Relaxed crystal structures

Mg3AsCl3 (Pm-3m), relaxed in r2SCAN+rVV10:
{"group": "Pm-3m", "cell": {"a": 5.262}, "sites": [["Mg", "3d", 0.5, 0, 0], ["As", "1a", 0, 0, 0], ["Cl", "3c", 0, 0.5, 0.5]]}

Cd3AsCl3 (P-3m1), relaxed in r2SCAN+rVV10:
{"group": "P-3m1", "cell": {"a": 7.73, "c": 7.177}, "sites": [["Cd", "1a", 0, 0, 0], ["Cd", "2d", "1/3", "2/3", -0.0105], ["Cd", "3f", 0.5, 0, 0.5], ["As", "2d", "1/3", "2/3", 0.3412], ["Cl", "6i", 0.1678, 0.8322, 0.8009]]}

Mg3SbCl3 (Pm-3m), relaxed in r2SCAN+rVV10:
{"group": "Pm-3m", "cell": {"a": 5.472}, "sites": [["Mg", "3d", 0.5, 0, 0], ["Sb", "1a", 0, 0, 0], ["Cl", "3c", 0, 0.5, 0.5]]}

Mg3NCl3 (Pm-3m), relaxed in r2SCAN+rVV10:
{"group": "Pm-3m", "cell": {"a": 4.867}, "sites": [["Mg", "3d", 0.5, 0, 0], ["N", "1a", 0, 0, 0], ["Cl", "3c", 0, 0.5, 0.5]]}

Zn3AsCl3 (P-3m1), relaxed in r2SCAN+rVV10:
{"group": "P-3m1", "cell": {"a": 7.223, "c": 6.701}, "sites": [["Zn", "1a", 0, 0, 0], ["Zn", "2d", "1/3", "2/3", -0.0124], ["Zn", "3f", 0.5, 0, 0.5], ["As", "2d", "1/3", "2/3", 0.3415], ["Cl", "6i", 0.1685, 0.8315, 0.8048]]}
